Relaxed surfaces of NiNbO4 (C2/m)

Miller indices refer to the conventional cell with roughly a = 12.7 Å, b = 3.9 Å, c = 6.6 Å, beta = 108.9°. A slab's termination, or an adsorbate's site, needn't be the most stable one. Unless it was free, the lattice is the bulk crystal's, which may come from another functional.

A (010) slab (12 Nb, 12 Ni and 48 O atoms, net moment 12 μB), relaxed in r2SCAN:
72
Lattice="6.4912 0 0 -2.6123 11.6213 0 0 0 24.3489" pbc="T T F"
O 4.273 0.636 7.107
O -0.394 10.985 7.107
O 0.442 1.646 7.189
O 3.437 9.976 7.189
Ni 5.158 2.278 7.357
O 3.322 2.865 7.359
O -0.662 3.963 7.353
O 4.541 7.658 7.353
O 0.556 8.757 7.359
Ni -1.28 9.343 7.357
Nb 2.173 1.258 7.561
Nb 1.706 10.364 7.561
Nb -0.247 4.542 9.091
Nb 4.126 7.079 9.091
O 1.499 4.029 9.221
O 4.075 5.202 9.157
O -0.196 6.419 9.157
O 2.38 7.592 9.221
O 4.989 2.696 9.308
Ni 3.245 3.426 9.263
Ni 0.634 8.195 9.263
O -1.11 8.925 9.308
O 2.342 1.303 9.384
O 1.537 10.318 9.384
O -0.567 4.121 11.113
O 4.445 7.5 11.113
Ni 5.162 2.36 11.233
O 3.335 3.015 11.187
O 0.544 8.607 11.187
Ni -1.283 9.262 11.233
O 0.373 1.616 11.317
O 3.506 10.005 11.317
O 4.335 0.666 11.402
Nb 2.107 1.197 11.397
Nb 1.772 10.424 11.397
O -0.456 10.956 11.402
O 4.096 5.145 12.947
O -0.217 6.476 12.947
O 1.567 4.194 13.032
Nb -0.168 4.613 12.951
Nb 4.047 7.008 12.951
O 2.312 7.427 13.032
Ni 3.269 3.451 13.116
Ni 0.61 8.17 13.116
O 2.506 1.689 13.236
O 5.096 2.796 13.162
O -1.217 8.825 13.162
O 1.373 9.932 13.236
O 3.441 3.115 15.04
O -0.403 4.508 14.965
O 4.282 7.114 14.965
O 0.437 8.507 15.04
O 0.44 1.782 15.128
Ni 5.186 2.385 15.086
Ni -1.307 9.237 15.086
O 3.439 9.84 15.128
O 4.356 0.609 15.192
O -0.477 11.013 15.192
Nb 2.187 1.269 15.258
Nb 1.692 10.353 15.258
Nb -0.234 4.553 16.788
Nb 4.113 7.068 16.788
O 2.601 1.848 16.996
O 5.108 2.946 16.99
Ni 3.272 3.532 16.992
Ni 0.607 8.089 16.992
O -1.229 8.675 16.99
O 1.278 9.774 16.996
O 1.497 4.165 17.16
O 4.158 5.175 17.242
O -0.279 6.447 17.242
O 2.382 7.456 17.16

A (60-1) slab (10 Nb, 10 Ni and 40 O atoms, net moment 10 μB), relaxed in r2SCAN:
60
Lattice="3.8276 0 0 1.9138 18.472 0 0 0 26.8875" pbc="T T F"
O 3.828 2.349 7.716
O 1.914 18.122 8.695
O 1.914 10.511 9.146
Nb 3.828 1.434 9.153
Ni 1.914 16.387 9.226
O 1.914 14.559 9.273
O 3.828 8.499 9.465
O 3.828 16.2 9.522
Nb 3.828 10.66 9.643
O 3.828 12.468 9.627
Ni 3.828 14.289 9.624
O 1.914 1.798 9.73
O 3.828 6.026 10.908
Nb 3.828 7.821 11.125
O 3.828 2.266 11.212
Ni 3.828 4.187 11.197
O 1.914 16.651 11.225
O 1.914 3.923 11.44
O 3.828 10.144 11.432
Ni 1.914 1.999 11.564
O 3.828 14.573 11.555
O 1.914 0.149 11.746
O 1.914 8.03 11.73
Nb 3.828 16.82 11.688
O 3.828 4.338 13.176
O 3.828 12.153 13.156
O 3.828 8.439 13.323
Ni 3.828 10.324 13.271
Nb 3.828 13.946 13.284
O 1.914 2.25 13.416
O 3.828 16.248 13.471
Nb 1.914 4.552 13.603
Ni 1.914 8.174 13.616
O 1.914 10.06 13.564
O 1.914 6.345 13.732
O 1.914 14.16 13.712
O 3.828 18.35 15.142
Nb 1.914 1.679 15.2
O 3.828 10.469 15.158
O 1.914 3.925 15.332
Ni 3.828 16.499 15.324
O 3.828 14.576 15.448
O 1.914 8.355 15.455
O 3.828 1.847 15.662
Ni 1.914 14.311 15.69
O 1.914 16.232 15.675
Nb 1.914 10.677 15.763
O 1.914 12.472 15.98
Nb 1.914 7.838 17.245
O 3.828 16.7 17.157
Ni 1.914 4.209 17.263
O 1.914 6.03 17.26
O 1.914 2.298 17.366
O 1.914 10 17.423
O 3.828 3.939 17.615
Ni 3.828 2.111 17.661
O 3.828 7.988 17.742
Nb 1.914 17.064 17.735
O 3.828 0.377 18.193
O 1.914 16.149 19.172

A (101) slab (10 Nb, 10 Ni and 40 O atoms, net moment 10.7 μB), relaxed in r2SCAN:
60
Lattice="3.8276 0 0 0 15.5755 0 0 0 30.9588" pbc="T T F"
O 0 2.009 7.233
O 1.914 3.522 8.616
Nb 0 2.874 8.699
O 0 5.006 8.983
Ni 1.914 5.219 9.325
O 1.914 7.004 9.783
O 0 1.586 10.075
O 0 8.725 11.019
O 1.914 4.45 11.093
Nb 1.914 8.15 11.189
O 1.914 10.208 11.403
Ni 0 1.139 11.806
Ni 0 10.461 11.761
O 1.914 1.329 12.085
O 0 12.252 12.257
O 0 2.971 12.586
Nb 1.914 3.458 12.555
O 1.914 7.169 12.701
O 1.914 14.166 13.293
O 0 0.225 13.513
Nb 0 13.558 13.507
O 0 9.783 13.559
O 1.914 4.776 13.911
Ni 1.914 0.423 13.956
Ni 1.914 6.545 14.432
O 1.914 2.278 14.577
O 0 6.71 14.768
O 1.914 8.328 15.066
Nb 0 8.942 15.115
O 0 12.821 15.116
Nb 1.914 3.617 15.843
O 1.914 15.314 15.843
O 0 4.231 15.893
O 1.914 5.848 16.191
O 0 10.281 16.382
Ni 0 6.014 16.527
O 0 7.782 17.048
Ni 0 12.136 17.003
O 1.914 2.776 17.4
O 1.914 12.333 17.446
Nb 1.914 14.576 17.452
O 0 13.969 17.665
O 0 5.39 18.257
Nb 0 9.1 18.404
O 1.914 9.587 18.372
O 1.914 0.306 18.702
O 0 11.23 18.874
Ni 1.914 2.097 19.198
Ni 1.914 11.419 19.153
O 0 2.351 19.556
Nb 0 4.409 19.77
O 1.914 3.834 19.94
O 0 8.109 19.865
O 1.914 10.972 20.884
O 0 5.554 21.175
Ni 0 7.34 21.633
O 1.914 7.552 21.975
O 0 9.036 22.343
Nb 1.914 9.684 22.259
O 1.914 10.55 23.726
